Relaxed surfaces of K8BrCs (R-3m)

Miller indices refer to the conventional cell with roughly a = 4.8 Å, c = 214.6 Å. A slab's termination, or an adsorbate's site, needn't be the most stable one. Unless it was free, the lattice is the bulk crystal's, which may come from another functional.

A (0001) slab (2 Br, 2 Cs and 16 K atoms), relaxed in r2SCAN with the first 16 atoms held:
20
Lattice="4.8453 0 0 -2.4227 4.1962 0 0 0 82.6891" pbc="T T F"
K 0 2.797 12.318
Br 0 0 14.157
Cs 2.423 1.399 16.445
K 0 2.797 20.831
K 0 0 24.667
K 2.423 1.399 28.474
K 0 2.797 32.337
K 0 0 36.162
K 2.423 1.399 39.992
K 0 2.797 43.833
K 0 0 47.665
K 2.423 1.399 51.497
K 0 2.797 55.338
K 0 0 59.168
K 2.423 1.399 62.993
K 0 2.797 66.856
Cs 0 0 8.191
Br 2.423 1.399 10.478
K 0 0 70.663
K 2.423 1.399 74.499

A (0 1 -1 20) slab (6 Br, 6 Cs and 48 K atoms), relaxed in r2SCAN:
60
Lattice="4.8453 0 0 0 76.0285 0 0 0 26.3485" pbc="T T F"
Cs 0 59.203 7.907
K 2.423 63.723 8.505
K 0 67.764 8.708
Br 2.423 56.714 8.792
K 2.423 71.857 8.819
K 0 75.922 8.942
K 2.423 3.978 9.058
K 0 8.061 9.165
K 2.423 12.146 9.279
K 0 16.236 9.389
K 2.423 20.323 9.501
K 0 54.569 9.529
K 0 24.409 9.609
K 2.423 28.503 9.724
K 0 32.587 9.828
Br 2.423 52.379 9.887
K 2.423 36.694 9.968
Cs 0 49.78 10.02
K 0 40.794 10.101
K 2.423 44.942 10.199
Cs 2.423 57.805 12.234
K 0 62.358 12.282
K 2.423 66.406 12.482
K 0 70.474 12.607
K 2.423 74.548 12.73
K 0 2.601 12.842
Br 0 55.16 12.778
K 2.423 6.682 12.953
K 0 10.77 13.063
K 2.423 14.855 13.174
K 2.423 52.869 13.174
K 0 18.94 13.286
K 2.423 23.027 13.396
K 0 27.109 13.507
K 2.423 31.19 13.619
Br 0 50.578 13.571
K 0 35.265 13.742
K 2.423 39.333 13.867
K 0 43.381 14.067
Cs 2.423 47.933 14.114
K 2.423 60.796 16.149
K 0 64.944 16.247
Cs 0 55.959 16.329
K 2.423 69.044 16.381
Br 2.423 53.36 16.461
K 0 73.152 16.52
K 2.423 1.207 16.624
K 0 5.301 16.739
K 2.423 9.387 16.848
K 0 51.17 16.82
K 0 13.474 16.96
K 2.423 17.564 17.07
K 0 21.648 17.183
K 2.423 25.731 17.29
K 0 29.817 17.407
K 2.423 33.881 17.53
K 0 37.974 17.641
Br 2.423 49.024 17.557
K 2.423 42.015 17.844
Cs 0 46.535 18.442

A (0 1 -1 11) slab (6 Br, 6 Cs and 48 K atoms), relaxed in r2SCAN with the first 23 atoms held:
60
Lattice="4.8453 0 0 2.4227 72.3498 0 0 0 28.4861" pbc="T T F"
K 4.845 2.964 12.051
Cs 2.423 62.368 12.096
K 4.845 30.375 12.29
K 4.845 57.785 12.53
Cs 4.845 70.731 12.485
K 2.423 26.333 12.842
K 2.423 53.739 13.081
K 4.845 22.282 13.392
Br 2.423 68.198 13.365
K 4.845 49.722 13.638
K 2.423 18.242 13.944
K 2.423 45.65 14.183
K 4.845 66.103 14.34
K 4.845 14.207 14.497
K 4.845 41.614 14.736
K 2.423 10.135 15.043
K 2.423 37.575 15.289
Br 2.423 64.009 15.316
K 4.845 6.118 15.6
K 4.845 33.524 15.839
K 2.423 2.072 16.151
Cs 4.845 61.475 16.196
K 2.423 29.482 16.39
Cs 2.423 71.451 8.251
K 2.423 31.234 8.419
K 2.423 58.472 8.658
K 4.845 27.156 8.857
K 4.845 54.47 9.109
Br 4.845 69.038 9.29
K 2.423 23.074 9.432
K 2.423 50.435 9.68
K 4.845 19.026 9.978
K 4.845 46.402 10.226
K 2.423 66.943 10.362
K 2.423 14.979 10.534
K 2.423 42.382 10.775
K 4.845 10.965 11.073
K 4.845 38.35 11.288
Br 4.845 64.888 11.275
K 2.423 6.949 11.606
K 2.423 34.371 11.813
K 2.423 57.032 16.705
K 4.845 25.505 16.844
Cs 2.423 69.627 16.863
K 4.845 53 17.07
K 2.423 21.485 17.357
Br 4.845 67.113 17.514
K 2.423 48.949 17.599
K 4.845 17.467 17.91
K 4.845 44.909 18.14
K 2.423 65.076 18.397
K 2.423 13.429 18.459
K 2.423 40.843 18.697
K 4.845 9.394 19.004
K 4.845 36.767 19.27
Br 4.845 63.015 19.461
K 2.423 5.348 19.577
K 2.423 32.691 19.718
K 4.845 1.329 20.017
Cs 2.423 60.587 20.46

A (01-18) slab (6 Br, 6 Cs and 48 K atoms), relaxed in r2SCAN with the first 22 atoms held:
60
Lattice="4.8453 0 0 0 71.575 0 0 0 28.9046" pbc="T T F"
Cs 2.423 71.497 12.335
Cs 0 63.125 12.426
K 2.423 19.834 12.654
K 2.423 39.211 12.889
K 2.423 58.574 13.121
K 0 15.837 13.437
Br 0 69.018 13.358
K 0 35.199 13.67
K 0 54.566 13.903
K 2.423 11.803 14.215
K 2.423 31.195 14.452
K 2.423 66.983 14.452
K 2.423 50.588 14.69
K 0 7.824 15.001
K 0 27.192 15.235
K 0 46.554 15.467
Br 0 64.948 15.546
K 2.423 3.817 15.783
K 2.423 23.179 16.016
K 2.423 42.557 16.251
Cs 0 70.841 16.479
Cs 2.423 62.469 16.57
Cs 0 0.34 8.047
K 0 20.463 8.746
K 0 39.863 8.974
K 0 59.059 9.218
Br 2.423 69.586 9.238
K 2.423 16.405 9.421
K 2.423 35.811 9.646
K 2.423 55.089 9.891
K 0 12.371 10.216
K 0 31.784 10.447
K 0 67.579 10.435
K 0 51.109 10.694
K 2.423 8.339 10.988
K 2.423 27.765 11.193
K 2.423 47.118 11.43
K 0 4.295 11.502
Br 2.423 65.588 11.467
K 0 23.799 11.942
K 0 43.172 12.185
K 0 19.219 16.72
K 0 38.592 16.963
K 0 58.096 17.402
Br 2.423 68.378 17.438
K 2.423 15.273 17.474
K 2.423 34.625 17.712
K 2.423 54.052 17.916
K 0 11.282 18.21
K 0 30.607 18.457
K 0 66.386 18.469
K 0 50.02 18.689
K 2.423 7.302 19.014
K 2.423 26.58 19.259
K 2.423 45.986 19.484
K 0 3.332 19.687
Br 2.423 64.38 19.667
K 0 22.528 19.931
K 0 41.928 20.158
Cs 0 62.051 20.858
